Relaxed structures from a DFT study of these cases:
- Ru (P63/mmc)
- pseudomorphic Ru on monolayer h-BN

They can include metastable forms and reference structures, such as a clean host or a free molecule. Learned potentials proposed many of the starting structures, and made any amorphous part.

Whole layers (BNRu, net moment 1.4 μB), relaxed in r2SCAN+rVV10:
3
Lattice="2.4995 0 0 1.2497 2.1646 0 0 0 22" pbc="T T F"
N 1.488 0.584 1.331
B 1.488 2.027 1.339
Ru 2.024 1.718 4.889

Whole layers (BNRu, net moment 1.4 μB), relaxed in r2SCAN+rVV10:
3
Lattice="2.4995 0 0 1.2497 2.1646 0 0 0 22" pbc="T T F"
B 0.208 0.118 1.47
N 1.458 0.84 1.462
Ru 1.458 0.846 4.927

Whole layers (BNRu, net moment 0.8 μB), relaxed in PBEsol:
3
Lattice="2.5037 0 0 1.2518 2.1683 0 0 0 22.037" pbc="T T F"
B 2.499 0.003 1.516
N 1.247 0.725 1.506
Ru 1.261 0.718 4.992

Whole layers (BNRu, net moment 0.8 μB), relaxed in rev-vdW-DF2:
3
Lattice="2.5093 0 0 1.2547 2.1731 0 0 0 22.0862" pbc="T T F"
N 1.257 0.723 1.515
B 1.257 2.172 1.522
Ru 1.25 0.727 4.994

Whole layers (BNRu2), relaxed in r2SCAN+rVV10:
4
Lattice="2.4995 0 0 1.2497 2.1646 0 0 0 22" pbc="T T F"
N 1.287 0.16 1.504
B 1.287 1.603 1.515
Ru 1.287 0.158 4.784
Ru 2.537 0.879 6.946

Whole layers (BNRu2), relaxed in r2SCAN+rVV10:
4
Lattice="2.4995 0 0 1.2497 2.1646 0 0 0 22" pbc="T T F"
B 1.287 1.421 1.499
N 2.537 2.143 1.488
Ru 2.537 2.144 4.8
Ru 1.287 1.422 6.962

Whole layers (BNRu2), relaxed in PBEsol:
4
Lattice="2.5037 0 0 1.2518 2.1683 0 0 0 22.037" pbc="T T F"
B 2.501 0.001 1.702
N 1.249 0.724 1.682
Ru 1.252 0.722 4.825
Ru 2.504 1.445 6.972

Whole layers (BNRu2), relaxed in rev-vdW-DF2:
4
Lattice="2.5093 0 0 1.2547 2.1731 0 0 0 22.0862" pbc="T T F"
B 0 0 1.634
N 1.255 0.725 1.623
Ru 1.252 0.725 4.891
Ru 2.507 1.45 7.067

Whole layers (BNRu3), relaxed in r2SCAN+rVV10:
5
Lattice="2.4995 0 0 1.2497 2.1646 0 0 0 22" pbc="T T F"
N 1.249 0.722 2.157
B 2.498 0.001 2.261
Ru 1.248 0.722 4.487
Ru 2.498 1.444 6.641
Ru 1.248 0.723 8.833

Whole layers (BNRu3), relaxed in r2SCAN+rVV10:
5
Lattice="2.4995 0 0 1.2497 2.1646 0 0 0 22" pbc="T T F"
B 0.124 0.073 1.704
N 1.374 0.794 1.69
Ru 1.373 0.795 4.857
Ru 2.623 1.516 7.033
Ru 0.123 0.073 9.214

Whole layers (BNRu3), relaxed in r2SCAN+rVV10:
5
Lattice="2.4995 0 0 1.2497 2.1646 0 0 0 22" pbc="T T F"
N 1.248 0.722 2.154
B 2.498 0.001 2.259
Ru 1.248 0.722 4.494
Ru 2.498 0.001 6.651
Ru 1.248 0.722 8.838

Whole layers (BNRu3), relaxed in r2SCAN+rVV10:
5
Lattice="2.4995 0 0 1.2497 2.1646 0 0 0 22" pbc="T T F"
N 1.125 0.652 1.677
B 3.625 2.095 1.69
Ru 1.122 0.649 4.872
Ru 3.621 2.092 7.048
Ru 2.372 1.37 9.229

Whole layers (BNRu3), relaxed in PBEsol:
5
Lattice="2.5037 0 0 1.2518 2.1683 0 0 0 22.037" pbc="T T F"
N 1.251 0.723 2.202
B 2.502 0.001 2.327
Ru 1.25 0.724 4.469
Ru 2.502 1.446 6.62
Ru 1.25 0.724 8.801

Whole layers (BNRu3), relaxed in rev-vdW-DF2:
5
Lattice="2.5093 0 0 1.2547 2.1731 0 0 0 22.0862" pbc="T T F"
N 1.254 0.725 2.172
B 2.508 0 2.277
Ru 1.253 0.725 4.495
Ru 2.508 1.45 6.662
Ru 1.253 0.725 8.867
